Relaxed point defects in BeBr2 (Ibam)

Each is one defect in a periodic cell, named by the atoms that it adds and removes. Nearby atoms may have rearranged, and its site needn't be the most stable one. Unless it was free, the lattice is the bulk crystal's, which may come from another functional.

Li in place of one Be atom (Be15Br32Li, charge -1), relaxed in r2SCAN+rVV10:
48
Lattice="0 0 11.0391 0 10.3622 5.5195 -10.9832 0 5.5195" pbc="T T T"
Br -1.276 1.28 2.997
Be -2.748 5.181 4.141
Br -4.304 1.199 5.526
Br -1.551 4.004 5.538
Br -3.967 6.379 5.517
Li -10.982 0.009 6.903
Be -8.238 5.159 6.905
Be -2.747 5.202 6.904
Br -1.227 1.222 8.222
Br -6.7 1.204 8.282
Br -9.43 3.959 8.287
Br -3.953 3.987 8.279
Br -7.032 6.374 8.281
Br -1.555 6.4 8.287
Br -4.289 9.154 8.283
Be -5.493 0.003 9.659
Be -0.002 0.004 9.658
Be -8.249 5.181 9.66
Be -2.736 5.18 9.66
Be -5.493 10.357 9.659
Be -0.009 10.354 9.669
Br -4.286 1.202 11.036
Br -7.032 3.986 11.039
Br -1.554 3.961 11.034
Br -9.431 6.4 11.033
Br -3.953 6.373 11.039
Br -6.7 9.157 11.036
Br -9.773 1.229 11.091
Br -1.234 9.142 11.105
Be -8.238 5.202 12.415
Be -2.747 5.159 12.416
Be -5.508 10.36 12.419
Be 0.001 10.36 12.424
Br -6.679 1.203 13.792
Br -9.432 4.004 13.782
Br -3.968 3.984 13.803
Br -7.019 6.38 13.803
Br -1.551 6.358 13.782
Br -4.305 9.158 13.793
Br -9.716 9.082 14.028
Be -8.236 5.181 15.18
Br -9.705 1.279 16.331
Br -1.266 9.081 16.333
Br -7.016 3.984 16.557
Br -9.432 6.357 16.577
Br -6.683 9.161 16.564
Be -5.478 10.361 17.938
Br -9.765 9.135 19.274

Li in place of one Be atom (Be15Br32Li, charge +1), relaxed in r2SCAN+rVV10:
48
Lattice="0 0 11.0391 0 10.3622 5.5195 -10.9832 0 5.5195" pbc="T T T"
Br -1.196 1.327 2.905
Be -5.502 0.083 4.153
Br -9.735 0.993 5.487
Br -1.528 4.002 5.527
Br -3.982 6.338 5.47
Br -4.347 1.238 5.602
Be -8.226 5.168 6.913
Be -2.759 5.186 6.877
Li -0.225 9.98 6.976
Br -3.968 3.97 8.247
Br -6.792 1.133 8.345
Br -1.137 1.301 8.34
Br -9.424 3.982 8.304
Br -7.025 6.397 8.268
Br -1.573 6.397 8.271
Br -4.244 9.226 8.354
Be -2.763 5.158 9.632
Be -10.925 0.165 9.726
Be -8.223 5.212 9.667
Br -4.272 1.132 10.993
Br -1.561 3.928 10.992
Br -7.003 4.014 11.038
Br -3.963 6.355 11.025
Br -6.783 9.229 10.986
Br -9.721 1.355 11.133
Br -9.418 6.419 11.051
Br -1.246 9.358 11.106
Be -2.753 5.122 12.387
Be -8.225 5.197 12.426
Be -5.581 10.36 12.432
Be -10.929 0.138 12.458
Br -1.545 6.321 13.734
Br -4.375 9.108 13.748
Br -6.669 1.249 13.762
Br -3.953 3.932 13.781
Br -9.426 3.978 13.789
Br -7.003 6.354 13.828
Br -9.686 9.094 14.208
Be -2.732 5.146 15.145
Be -8.232 5.151 15.183
Be -5.533 10.272 15.197
Be -0.036 10.257 15.184
Br -1.444 8.998 16.198
Br -7.046 3.941 16.574
Br -9.469 6.327 16.568
Br -6.68 9.105 16.639
Be -5.464 10.353 17.951
Br -9.762 9.161 19.242
